Relaxed structures from a DFT study of these cases:
- a Si dangling bond (backed by three Si) with added H near the interface of HfO2/SiO2 on Si(001) (model 2)
- a Si dangling bond (backed by three Si) near the interface of HfO2/SiO2 on Si(001) (model 2)

They can include metastable forms and reference structures, such as a clean host or a free molecule. Learned potentials proposed many of the starting structures, and made any amorphous part.

A periodic cell (H5Hf33O130Si122, charge +1), relaxed in HSE06:
290
Lattice="10.8885 0 0 0 10.8885 0 -0.2638 -0.329 39.0348" pbc="T T T"
O 7.97 7.97 0.22
O 2.759 8.073 0.277
O 2.672 2.581 0.381
Si 7.365 1.614 0.629
Si 1.671 6.897 0.586
Si 9.031 9.169 0.553
Si 1.582 1.423 0.727
Si 8.977 3.425 0.717
Si 6.844 6.872 0.663
Si 3.857 9.198 0.736
Si 3.757 3.714 0.799
Si 10.8 8.027 1.714
Si 5.469 2.497 1.833
Si 8.033 5.229 1.893
Si 10.776 2.526 1.954
Si 2.676 10.728 2.037
Si 8.101 10.752 2.04
Si 2.625 5.314 2.07
Si 5.378 8.031 2.069
Si 9.504 6.62 3.154
Si 4.1 1.198 3.308
Si 1.215 3.936 3.334
Si 6.709 3.881 3.286
Si 1.224 9.337 3.257
Si 9.526 1.141 3.384
Si 4.029 6.641 3.394
Si 6.698 9.429 3.39
Si 2.667 2.572 4.626
Si 8.188 8.025 4.556
Si 8.103 2.543 4.653
Si 5.338 5.188 4.668
Si 10.77 5.307 4.669
Si 2.598 8.002 4.662
Si 10.848 10.676 4.724
Si 5.359 10.756 4.764
Si 6.972 6.423 5.782
Si 1.31 1.213 6.014
Si 9.442 3.913 6.027
Si 1.254 6.65 6.032
Si 3.89 9.432 6.036
Si 6.74 1.232 6.062
Si 3.981 3.902 6.077
Si 9.456 9.341 6.061
H 6.011 7.42 6.561
Si 5.374 2.569 7.424
Si 10.824 2.559 7.366
Si 8.118 5.249 7.435
Si 2.606 5.292 7.392
Si 10.812 7.994 7.418
Si 8.083 10.736 7.391
Si 2.592 10.773 7.442
Si 5.12 8.219 7.612
Si 9.449 1.216 8.743
Si 4.007 1.211 8.764
Si 1.261 3.928 8.755
Si 6.71 3.945 8.795
Si 3.924 6.62 8.831
Si 9.441 6.654 8.773
Si 1.251 9.372 8.787
Si 6.74 9.407 8.802
Si 2.652 2.585 10.094
Si 8.131 2.606 10.128
Si 10.773 5.272 10.121
Si 8.069 7.992 10.137
Si 5.343 10.742 10.132
Si 10.743 10.708 10.118
Si 5.352 5.301 10.16
Si 2.602 8.036 10.187
Si 1.256 1.203 11.37
Si 6.758 1.21 11.411
Si 4.001 3.917 11.5
Si 1.202 6.638 11.484
Si 6.718 6.657 11.521
Si 4.009 9.394 11.528
Si 9.387 9.36 11.525
Si 9.463 3.96 11.571
Si 2.573 -0.093 12.771
Si 0.013 2.535 12.814
Si 5.432 2.525 12.779
Si 2.59 5.29 12.802
Si 8.04 5.31 12.939
Si 10.722 7.965 12.879
Si 5.408 8.053 12.888
Si 8.023 10.765 12.852
Si 9.482 1.207 14.124
Si 3.959 1.272 14.095
Si 3.986 6.643 14.108
Si 1.251 9.382 14.102
Si 1.361 3.864 14.236
Si 6.716 3.835 14.256
Si 6.654 9.502 14.328
Si 9.329 6.71 14.373
Si 4.943 4.914 15.327
Si 3.38 3.131 15.436
Si 10.531 4.949 15.386
Si 2.789 8.189 15.382
Si 10.641 10.56 15.445
Si 4.865 10.561 15.545
Si 8.368 2.68 15.556
Si 8.27 8.481 15.704
O 9.409 3.886 15.9
O 3.862 9.314 15.886
O 9.523 9.485 15.992
H 0.4 0.305 16.624
O 2.059 7.497 16.649
H 5.245 5.272 16.74
O 0.464 5.353 16.701
O 8.044 1.904 16.941
O 5.043 0.422 16.98
O 3.788 2.722 16.993
O 7.551 8.34 17.175
Si 1.182 6.488 17.543
Si 4.64 1.696 17.918
O -0.004 7.337 18.22
Si 7.604 1.467 18.449
O 2.143 5.643 18.532
O 7.558 10.72 18.492
O 6.081 2.078 18.59
Si 7.569 9.11 18.618
O 3.584 1.494 19.149
O 3.895 7.435 19.072
O 8.891 8.62 19.411
O 4.146 9.968 19.388
O 8.647 2.033 19.545
O 6.312 8.547 19.496
Si 10.329 7.897 19.621
Si 3.075 6.193 19.72
Si 4.739 8.554 19.874
Si 3.621 0.327 20.242
O 4.182 5.173 20.257
O 0.568 8.771 20.298
O 10.459 3.808 20.568
O 9.938 6.6 20.574
Si 9.645 2.405 20.813
O 6.782 5.794 20.785
O 2.21 -0.115 20.947
O 2.018 6.571 20.912
O 10.727 1.159 21
Si 5.415 5.114 21.302
O 4.232 8.384 21.419
O 4.576 0.671 21.48
O 5.562 3.565 21.685
Hf 8.253 6.695 21.732
Hf 1.945 8.51 21.737
O 6.977 10.464 21.735
Hf 0.242 5.237 21.838
Si 1.006 0.547 21.927
O 8.767 2.45 22.18
O 9.09 8.642 22.248
Si 5.679 0.209 22.524
O 6.813 7.951 22.651
Si 7.687 9.352 22.687
O 0.667 10.019 22.695
O 9.21 5.435 22.828
O 5.076 5.759 22.807
O 1.662 1.578 22.933
O 0.569 7.364 22.982
O 0.001 3.697 23.061
O 2.023 5.026 23.135
O 6.065 1.48 23.462
O 2.917 8.183 23.531
Hf 5.41 3.519 23.622
Hf 4.919 7.719 23.646
O 5.378 9.971 23.679
Hf 9.121 3.325 23.928
Hf 10.37 8.863 24.047
Hf 1.619 3.189 24.129
O 8.108 10.04 24.087
O 3.681 2.806 24.32
O 7.202 3.978 24.275
Hf 1.956 6.563 24.481
O 8.95 7.721 24.984
Hf 6.691 0.385 25.234
O -0.125 2.412 25.212
O 3.815 6.548 25.189
O 8.272 1.854 25.27
O 6.143 7.507 25.295
O 0.646 5.222 25.362
O 0.067 10.245 25.434
O 0.65 7.823 25.618
O 5.222 4.365 25.859
O 9.095 4.476 25.913
O 5.831 1.956 26.129
O 2.049 3.336 26.148
Hf 9.97 6.334 26.129
Hf 9.813 0.829 26.294
Hf 3.927 2.737 26.42
Hf 7.176 3.592 26.398
Hf 7.508 8.552 26.447
O 5.72 10.033 26.452
O 8.22 10.479 26.546
Hf 5.169 6.281 26.769
Hf 0.226 3.702 27.027
O 3.098 8.781 27.237
Hf 1.201 9.414 27.174
O 3.349 0.967 27.267
O 6.841 5.218 27.538
O 8.97 7.547 27.486
O 9.74 2.316 27.687
O 6.279 7.759 27.841
O 0.072 0.051 27.89
O 10.696 5.534 27.868
Hf 4.495 10.114 28.137
O 7.235 2.785 28.306
O 3.879 3.49 28.328
O 3.831 6.192 28.266
O 1.117 2.713 28.535
O 0.748 7.989 28.481
O 6.47 10.107 29.083
Hf 2.9 1.882 29.175
O 2.321 10.023 29.208
Hf 9.927 7.099 29.301
Hf 2.723 7.711 29.283
O 4.613 0.827 29.435
Hf 10.517 1.369 29.45
Hf 7.17 4.479 29.526
Hf 6.608 1.26 29.577
O 4.465 8.604 29.645
O 8.619 0.753 29.657
O 8.875 5.425 29.765
Hf 6.411 8.119 29.873
Hf 4.136 4.775 30.015
O 5.937 6.019 29.998
O 8.551 8.411 30.082
O 5.655 3.189 30.27
O 1.509 1.24 30.494
O 2.724 6.036 30.54
O 2.902 3.266 30.813
O 10.507 10.472 30.812
O 10.499 2.835 31.041
O -0.162 6.413 31.012
O 1.811 8.215 31.104
Hf 1.636 10.183 31.192
Hf 8.529 10.294 31.245
O 7.849 3.786 31.374
O 7.002 1.093 31.515
Hf 9.698 4.695 31.582
O 6.782 9.161 31.683
Hf 1.386 2.715 32.02
O 4.954 4.742 32.15
O 3.374 10.378 32.085
Hf 6.142 2.861 32.318
Hf 1.55 6.512 32.26
O 0.799 4.565 32.498
O 5.357 7.423 32.649
O 1.141 0.748 32.923
O 4.678 1.619 32.889
Si 6.179 8.734 33.138
Si 4.736 5.998 33.181
O 8.864 10.325 33.224
Si 4.195 0.144 33.293
O 9.015 5.352 33.303
O 3.17 6.213 33.388
O 0.574 7.579 33.611
O 5.321 9.954 33.758
O 6.572 3.308 34.189
O 7.396 8.427 34.174
Si 1.683 0.923 34.435
O 1.6 2.615 34.408
O 5.603 5.744 34.513
O 3.166 0.348 34.577
Si 8.552 9.521 34.588
Si 9.247 5.131 34.867
O 10.196 3.804 35.041
Si 0.029 7.629 35.105
Si 6.406 4.526 35.204
O 9.906 8.89 35.237
Si 0.81 3.557 35.542
O 10.035 6.35 35.549
O 0.764 0.395 35.646
O 7.88 4.964 35.703
O 1.642 4.891 35.783
O 7.916 10.393 35.823
O 1.326 7.538 36.123
O 5.504 4.241 36.522
Si 1.938 6.167 36.741
O 0.746 2.657 36.887
O 3.554 6.179 36.943
Si 0.248 1.119 37.002
O 9.539 1.069 37.131
Si 8.361 -0.032 37.291
Si 4.695 5.183 37.538
O 7.132 0.659 38.125
O 1.171 5.883 38.165
O 8.99 9.636 38.185
O 0.876 0.448 38.331
H 9.092 3.489 38.372
O 5.761 6.064 38.388
O 3.956 4.127 38.494
H 4.225 9.468 38.57

A periodic cell (H5Hf33O130Si122, net moment 1 μB), relaxed in HSE06:
290
Lattice="10.8885 0 0 0 10.8885 0 -0.2638 -0.329 39.0348" pbc="T T T"
O 7.969 7.966 0.208
O 2.779 8.063 0.259
O 2.667 2.579 0.373
Si 7.364 1.601 0.642
Si 1.685 6.896 0.598
Si 9.036 9.158 0.561
Si 1.585 1.419 0.743
Si 8.977 3.413 0.732
Si 6.85 6.867 0.678
Si 3.76 3.704 0.807
Si 3.865 9.191 0.753
Si 10.808 8.016 1.716
Si 5.471 2.484 1.836
Si 8.037 5.221 1.903
Si 10.779 2.518 1.97
Si 2.676 10.719 2.049
Si 8.105 10.739 2.049
Si 2.637 5.309 2.079
Si 5.384 8.022 2.086
Si 9.509 6.618 3.156
Si 4.102 1.192 3.317
Si 1.221 3.934 3.345
Si 6.702 3.874 3.289
Si 1.22 9.33 3.266
Si 9.527 1.131 3.396
Si 4.038 6.631 3.415
Si 6.707 9.416 3.408
Si 2.672 2.57 4.637
Si 8.194 7.998 4.562
Si 8.102 2.54 4.655
Si 5.364 5.184 4.678
Si 10.768 5.302 4.675
Si 2.601 8.001 4.666
Si 10.847 10.67 4.736
Si 5.356 10.745 4.77
Si 7.01 6.393 5.78
Si 1.313 1.208 6.024
Si 9.448 3.901 6.03
Si 1.256 6.646 6.035
Si 3.884 9.43 6.043
Si 6.739 1.225 6.064
Si 3.987 3.909 6.078
Si 9.448 9.332 6.062
H 6.035 7.34 6.669
Si 10.826 2.548 7.358
Si 5.373 2.569 7.425
Si 8.134 5.229 7.417
Si 2.611 5.294 7.398
Si 10.807 7.99 7.42
Si 8.073 10.721 7.394
Si 2.596 10.764 7.437
Si 5.072 8.245 7.625
Si 9.442 1.211 8.735
Si 1.257 3.926 8.748
Si 4.005 1.205 8.761
Si 6.714 3.951 8.787
Si 3.904 6.644 8.839
Si 9.432 6.644 8.766
Si 1.252 9.369 8.785
Si 6.707 9.409 8.801
Si 2.649 2.585 10.084
Si 8.124 2.604 10.119
Si 5.34 5.307 10.14
Si 10.769 5.272 10.115
Si 8.057 7.994 10.115
Si 5.345 10.747 10.136
Si 10.737 10.706 10.109
Si 2.587 8.03 10.195
Si 1.249 1.205 11.362
Si 6.745 1.222 11.413
Si 3.993 3.925 11.488
Si 1.183 6.644 11.489
Si 6.71 6.659 11.504
Si 4 9.397 11.522
Si 9.372 9.36 11.512
Si 9.456 3.96 11.56
Si 2.564 -0.092 12.766
Si 0.005 2.537 12.806
Si 5.424 2.54 12.777
Si 2.58 5.295 12.792
Si 8.013 10.769 12.841
Si 8.029 5.312 12.927
Si 10.699 7.968 12.876
Si 5.402 8.055 12.875
Si 9.475 1.205 14.117
Si 3.951 1.278 14.088
Si 3.982 6.646 14.095
Si 1.236 9.383 14.095
Si 1.353 3.868 14.23
Si 6.707 3.844 14.255
Si 6.647 9.503 14.319
Si 9.314 6.709 14.368
Si 4.933 4.921 15.325
Si 3.371 3.136 15.427
Si 10.521 4.95 15.378
Si 2.787 8.194 15.364
Si 10.629 10.558 15.441
Si 8.363 2.683 15.544
Si 4.858 10.563 15.533
Si 8.26 8.482 15.695
O 9.407 3.882 15.907
O 3.851 9.321 15.889
O 9.51 9.486 16.006
H 0.386 0.301 16.624
O 2.07 7.495 16.646
H 5.224 5.28 16.742
O 0.439 5.362 16.709
O 8.041 1.908 16.941
O 5.042 0.418 16.981
O 3.779 2.724 16.994
O 7.545 8.341 17.18
Si 1.178 6.496 17.525
Si 4.636 1.697 17.903
O 0.007 7.363 18.214
Si 7.596 1.471 18.438
O 2.126 5.65 18.535
O 7.558 10.723 18.507
O 6.073 2.077 18.593
Si 7.566 9.113 18.612
O 3.583 1.494 19.147
O 3.897 7.432 19.081
O 8.881 8.615 19.425
O 4.14 9.963 19.398
O 8.638 2.037 19.548
O 6.315 8.55 19.508
Si 10.331 7.908 19.609
Si 3.065 6.193 19.714
Si 4.742 8.552 19.878
Si 3.622 0.332 20.237
O 4.164 5.168 20.262
O 0.56 8.782 20.308
O 10.46 3.804 20.575
O 9.948 6.605 20.562
Si 9.639 2.4 20.806
O 6.769 5.799 20.775
O 2.014 6.578 20.914
O 2.213 -0.111 20.953
O 10.724 1.156 20.996
Si 5.406 5.114 21.294
O 4.235 8.381 21.427
O 4.574 0.677 21.48
O 5.563 3.567 21.683
Hf 8.249 6.712 21.696
Hf 1.947 8.517 21.729
O 6.98 10.477 21.75
Hf 0.234 5.246 21.826
Si 1.004 0.552 21.924
O 8.772 2.445 22.183
O 9.089 8.654 22.259
Si 5.673 0.218 22.527
O 6.809 7.954 22.642
Si 7.68 9.355 22.695
O 0.669 10.027 22.7
O 9.191 5.45 22.799
O 5.072 5.757 22.805
O 1.649 1.592 22.929
O 0.567 7.368 22.983
O -0.011 3.727 23.076
O 2.024 5.03 23.134
O 6.054 1.488 23.471
O 2.913 8.19 23.53
Hf 5.402 3.537 23.619
Hf 4.914 7.726 23.635
O 5.366 9.976 23.678
Hf 9.112 3.327 23.924
Hf 10.374 8.862 24.042
Hf 1.612 3.199 24.129
O 8.083 10.028 24.109
O 3.677 2.817 24.321
O 7.197 3.983 24.276
Hf 1.957 6.566 24.476
O 8.955 7.721 24.982
Hf 6.681 0.393 25.238
O -0.131 2.415 25.212
O 3.815 6.554 25.186
O 8.267 1.859 25.271
O 6.142 7.517 25.288
O 0.652 5.228 25.368
O 0.059 10.248 25.435
O 0.654 7.827 25.617
O 5.219 4.374 25.86
O 9.094 4.483 25.911
O 5.827 1.964 26.142
O 2.044 3.335 26.148
Hf 9.973 6.339 26.13
Hf 9.808 0.834 26.296
Hf 3.924 2.747 26.42
Hf 7.173 3.6 26.397
Hf 7.514 8.56 26.433
O 5.711 10.041 26.452
O 8.214 10.49 26.555
Hf 5.171 6.293 26.765
Hf 0.224 3.706 27.029
O 3.096 8.793 27.233
Hf 1.198 9.42 27.171
O 3.347 0.977 27.27
O 6.841 5.226 27.535
O 8.974 7.558 27.482
O 9.74 2.321 27.689
O 6.289 7.768 27.834
O 0.074 0.058 27.889
O 10.694 5.537 27.87
Hf 4.491 10.126 28.139
O 7.24 2.794 28.305
O 3.875 3.503 28.328
O 3.834 6.205 28.26
O 1.116 2.722 28.539
O 0.749 7.995 28.479
O 6.466 10.118 29.08
Hf 2.901 1.894 29.179
O 2.324 10.029 29.21
Hf 9.927 7.108 29.301
Hf 2.724 7.721 29.281
O 4.614 0.839 29.435
Hf 10.52 1.373 29.455
Hf 7.171 4.487 29.524
Hf 6.612 1.268 29.576
O 4.468 8.61 29.639
O 8.621 0.76 29.656
O 8.873 5.437 29.765
Hf 6.415 8.131 29.866
Hf 4.137 4.785 30.016
O 5.939 6.029 29.992
O 8.553 8.421 30.078
O 5.657 3.197 30.265
O 1.514 1.246 30.497
O 2.723 6.044 30.532
O 2.904 3.275 30.816
O 10.509 10.48 30.811
O 10.5 2.835 31.047
O -0.158 6.42 31.008
O 1.813 8.222 31.102
Hf 1.639 10.19 31.199
Hf 8.529 10.306 31.254
O 7.853 3.789 31.366
O 7.009 1.1 31.513
Hf 9.702 4.701 31.58
O 6.785 9.17 31.677
Hf 1.388 2.719 32.028
O 4.96 4.751 32.142
O 3.382 10.381 32.08
Hf 6.145 2.871 32.319
Hf 1.553 6.52 32.262
O 0.803 4.573 32.49
O 5.363 7.432 32.641
O 1.148 0.746 32.923
O 4.682 1.624 32.875
Si 6.187 8.74 33.135
Si 4.745 6.006 33.178
O 8.864 10.332 33.227
Si 4.202 0.151 33.289
O 9.017 5.357 33.294
O 3.178 6.22 33.376
O 0.582 7.584 33.608
O 5.33 9.962 33.751
O 6.569 3.318 34.184
O 7.405 8.429 34.164
Si 1.688 0.928 34.44
O 1.6 2.62 34.397
O 5.615 5.752 34.503
O 3.176 0.359 34.57
Si 8.557 9.525 34.596
Si 9.251 5.135 34.862
O 10.202 3.809 35.022
Si 0.04 7.632 35.108
Si 6.406 4.532 35.21
O 9.918 8.895 35.226
Si 0.811 3.562 35.544
O 10.036 6.356 35.536
O 0.778 0.396 35.648
O 7.885 4.966 35.694
O 1.639 4.897 35.777
O 7.916 10.385 35.828
O 1.335 7.535 36.117
O 5.502 4.246 36.516
Si 1.946 6.165 36.754
O 0.744 2.656 36.877
O 3.562 6.17 36.934
Si 0.251 1.115 37.011
O 9.542 1.057 37.109
Si 8.365 -0.042 37.303
Si 4.697 5.178 37.554
O 7.138 0.654 38.125
O 1.177 5.882 38.167
O 8.998 9.625 38.184
O 0.877 0.45 38.334
H 9.092 3.464 38.382
O 5.766 6.055 38.393
O 3.951 4.112 38.486
H 4.236 9.47 38.59

A periodic cell (H5Hf33O130Si122, charge -1), relaxed in HSE06:
290
Lattice="10.8885 0 0 0 10.8885 0 -0.2638 -0.329 39.0348" pbc="T T T"
O 7.963 7.984 0.201
O 2.746 8.065 0.274
O 2.678 2.576 0.364
Si 1.655 6.898 0.628
Si 9.03 9.174 0.575
Si 7.365 1.63 0.669
Si 6.85 6.884 0.691
Si 1.589 1.425 0.751
Si 8.978 3.436 0.755
Si 3.755 3.711 0.819
Si 3.85 9.185 0.761
Si 10.781 8.027 1.757
Si 5.471 2.524 1.875
Si 8.033 5.242 1.927
Si 10.782 2.526 1.975
Si 2.628 5.309 2.087
Si 5.378 8.03 2.095
Si 2.677 10.725 2.053
Si 8.105 10.756 2.056
Si 9.469 6.641 3.214
Si 4.098 1.202 3.323
Si 6.703 3.918 3.339
Si 1.227 9.338 3.281
Si 9.529 1.145 3.405
Si 1.215 3.935 3.356
Si 4.034 6.627 3.419
Si 6.711 9.432 3.41
Si 2.671 2.57 4.647
Si 8.13 8.009 4.643
Si 8.101 2.548 4.672
Si 5.375 5.25 4.746
Si 10.772 5.313 4.679
Si 2.61 8 4.675
Si 10.847 10.671 4.742
Si 5.36 10.755 4.763
Si 1.334 1.187 6.033
Si 9.435 3.934 6.032
Si 1.264 6.64 6.046
Si 6.762 6.646 6.03
Si 3.981 9.357 6.045
Si 6.75 1.209 6.075
Si 3.996 3.906 6.08
Si 9.461 9.338 6.081
Si 5.39 2.565 7.424
Si 10.838 2.579 7.353
Si 2.633 5.288 7.405
Si 8.094 5.287 7.412
Si 5.367 7.992 7.383
Si 10.824 7.994 7.435
Si 2.671 10.723 7.417
Si 8.105 10.721 7.424
Si 9.442 1.271 8.715
Si 4.026 1.197 8.76
Si 1.293 3.909 8.756
Si 6.733 3.948 8.79
Si 4.012 6.633 8.77
Si 9.456 6.633 8.773
Si 1.347 9.325 8.757
Si 6.731 9.341 8.751
H 9.608 9.534 8.895
Si 10.571 10.492 9.901
Si 2.624 2.513 10.103
Si 8.14 2.614 10.124
Si 10.79 5.247 10.107
Si 5.343 5.269 10.14
Si 2.677 7.996 10.15
Si 8.086 7.982 10.123
Si 5.366 10.694 10.089
Si 1.157 1.071 11.262
Si 6.777 1.167 11.377
Si 1.236 6.621 11.448
Si 3.996 3.868 11.469
Si 6.73 6.627 11.486
Si 4.028 9.378 11.514
Si 9.488 3.938 11.569
Si 9.379 9.304 11.561
Si 2.553 -0.108 12.714
Si 5.442 2.479 12.746
Si 0.043 2.477 12.764
Si 2.599 5.256 12.775
Si 8.035 10.738 12.85
Si 8.048 5.285 12.918
Si 10.748 7.927 12.873
Si 5.427 8.024 12.861
Si 3.956 1.228 14.061
Si 9.505 1.181 14.105
Si 4.004 6.613 14.076
Si 1.272 9.356 14.083
Si 1.36 3.827 14.207
Si 6.729 3.794 14.224
Si 6.663 9.472 14.314
Si 9.346 6.67 14.354
Si 4.954 4.875 15.291
Si 2.815 8.162 15.348
Si 3.385 3.098 15.389
Si 10.53 4.905 15.369
Si 10.653 10.526 15.422
Si 8.384 2.647 15.527
Si 4.869 10.524 15.517
Si 8.289 8.453 15.677
O 9.419 3.845 15.926
O 3.876 9.278 15.91
O 9.534 9.46 16.011
H 0.409 0.267 16.61
O 2.101 7.452 16.636
H 5.247 5.219 16.713
O 0.429 5.334 16.715
O 8.054 1.874 16.936
O 5.061 0.382 16.974
O 3.794 2.695 16.971
O 7.58 8.311 17.182
Si 1.186 6.472 17.499
Si 4.65 1.669 17.873
O 0.029 7.371 18.191
Si 7.606 1.445 18.424
O 2.109 5.627 18.542
O 7.593 10.695 18.526
O 6.081 2.041 18.59
Si 7.578 9.085 18.602
O 3.593 1.473 19.126
O 3.913 7.393 19.076
O 4.118 9.928 19.392
O 8.638 2.02 19.549
O 6.317 8.542 19.505
O 8.863 8.548 19.464
Si 10.351 7.894 19.585
Si 3.064 6.165 19.703
Si 4.744 8.527 19.863
Si 3.631 0.318 20.216
O 4.151 5.132 20.266
O 0.559 8.78 20.306
O 9.988 6.586 20.542
O 10.474 3.772 20.589
Si 9.642 2.372 20.799
O 6.758 5.795 20.753
O 2.023 6.569 20.912
O 2.227 -0.117 20.956
O 10.725 1.126 20.99
Si 5.407 5.096 21.279
O 4.236 8.357 21.416
O 4.594 0.664 21.453
Hf 8.252 6.733 21.623
O 5.583 3.553 21.681
Hf 1.963 8.505 21.707
Hf 0.229 5.239 21.809
O 6.997 10.486 21.8
Si 1.012 0.538 21.918
O 8.789 2.417 22.189
O 9.087 8.672 22.3
Si 5.657 0.207 22.535
O 6.801 7.935 22.613
O 9.162 5.463 22.738
Si 7.659 9.333 22.732
O 0.688 10.015 22.704
O 5.068 5.732 22.797
O 1.635 1.596 22.923
O 0.574 7.348 22.976
O -0.029 3.761 23.109
O 2.032 5.014 23.132
O 6.013 1.476 23.496
O 2.907 8.176 23.517
Hf 5.39 3.562 23.614
Hf 4.909 7.728 23.616
O 5.311 9.949 23.654
Hf 9.096 3.316 23.919
Hf 10.407 8.834 24.029
Hf 1.601 3.194 24.13
O 7.977 9.951 24.194
O 3.673 2.833 24.329
O 7.188 3.977 24.278
Hf 1.967 6.551 24.466
O 8.977 7.7 24.966
O -0.142 2.408 25.212
O 3.821 6.56 25.183
Hf 6.653 0.412 25.262
O 8.257 1.855 25.27
O 6.143 7.527 25.268
O 0.665 5.227 25.381
O 0.034 10.236 25.436
O 0.672 7.822 25.613
O 5.221 4.394 25.864
O 9.095 4.487 25.906
Hf 9.985 6.338 26.133
O 5.823 1.984 26.181
O 2.031 3.321 26.151
Hf 9.799 0.834 26.304
Hf 3.921 2.776 26.427
Hf 7.171 3.617 26.402
Hf 7.541 8.578 26.381
O 5.681 10.059 26.451
O 8.196 10.515 26.59
Hf 5.183 6.322 26.762
Hf 0.217 3.706 27.03
O 3.088 8.825 27.228
Hf 1.188 9.421 27.164
O 3.346 1.009 27.285
O 6.847 5.246 27.532
O 8.996 7.587 27.463
O 9.737 2.324 27.691
O 6.322 7.794 27.808
O 0.077 0.067 27.89
O 10.685 5.536 27.877
Hf 4.478 10.16 28.143
O 7.248 2.82 28.313
O 3.867 3.542 28.329
O 3.843 6.24 28.256
O 1.109 2.739 28.548
O 0.753 7.999 28.477
O 6.458 10.153 29.077
Hf 2.905 1.933 29.192
O 2.324 10.034 29.222
Hf 9.925 7.128 29.299
Hf 2.725 7.75 29.287
O 4.609 0.869 29.45
Hf 10.523 1.385 29.462
Hf 7.169 4.512 29.527
Hf 6.612 1.293 29.582
O 4.478 8.631 29.626
O 8.621 0.784 29.668
O 8.868 5.466 29.77
Hf 6.431 8.166 29.837
Hf 4.14 4.822 30.019
O 5.942 6.062 29.985
O 8.563 8.452 30.066
O 5.652 3.226 30.262
O 1.522 1.266 30.503
O 2.722 6.072 30.532
O 2.901 3.309 30.821
O 10.51 10.504 30.819
O -0.158 6.442 31.005
O 10.501 2.851 31.053
O 1.813 8.244 31.11
Hf 1.642 10.212 31.21
Hf 8.529 10.333 31.269
O 7.852 3.807 31.363
O 7.003 1.122 31.518
Hf 9.703 4.722 31.582
O 6.794 9.18 31.67
Hf 1.389 2.742 32.038
O 4.966 4.786 32.137
O 3.387 10.396 32.084
Hf 6.14 2.901 32.321
Hf 1.549 6.542 32.27
O 0.799 4.595 32.488
O 5.345 7.47 32.654
O 1.155 0.767 32.928
O 4.667 1.658 32.858
Si 6.189 8.768 33.133
Si 4.745 6.036 33.182
O 8.856 10.36 33.237
Si 4.204 0.181 33.286
O 9.013 5.373 33.291
O 3.175 6.233 33.374
O 0.581 7.603 33.616
O 5.348 10.007 33.739
O 6.553 3.341 34.184
O 7.405 8.454 34.162
Si 1.692 0.953 34.447
O 1.599 2.646 34.396
O 5.621 5.778 34.499
O 3.184 0.389 34.569
Si 8.551 9.551 34.612
Si 9.246 5.152 34.863
O 10.201 3.83 35.015
Si 0.037 7.652 35.119
Si 6.395 4.554 35.218
O 9.918 8.918 35.224
O 10.022 6.379 35.532
O 0.784 0.416 35.65
Si 0.807 3.585 35.553
O 7.88 4.977 35.69
O 1.628 4.923 35.786
O 7.907 10.402 35.841
O 1.327 7.55 36.128
O 5.484 4.27 36.512
Si 1.934 6.182 36.783
O 0.739 2.671 36.875
Si 0.249 1.129 37.02
O 3.551 6.184 36.952
O 9.54 1.07 37.096
Si 8.359 -0.021 37.324
Si 4.69 5.193 37.575
O 7.139 0.688 38.138
O 1.15 5.895 38.18
O 8.996 9.641 38.188
O 0.878 0.461 38.333
H 9.081 3.484 38.399
O 5.771 6.063 38.396
O 3.947 4.116 38.489
H 4.21 9.445 38.581
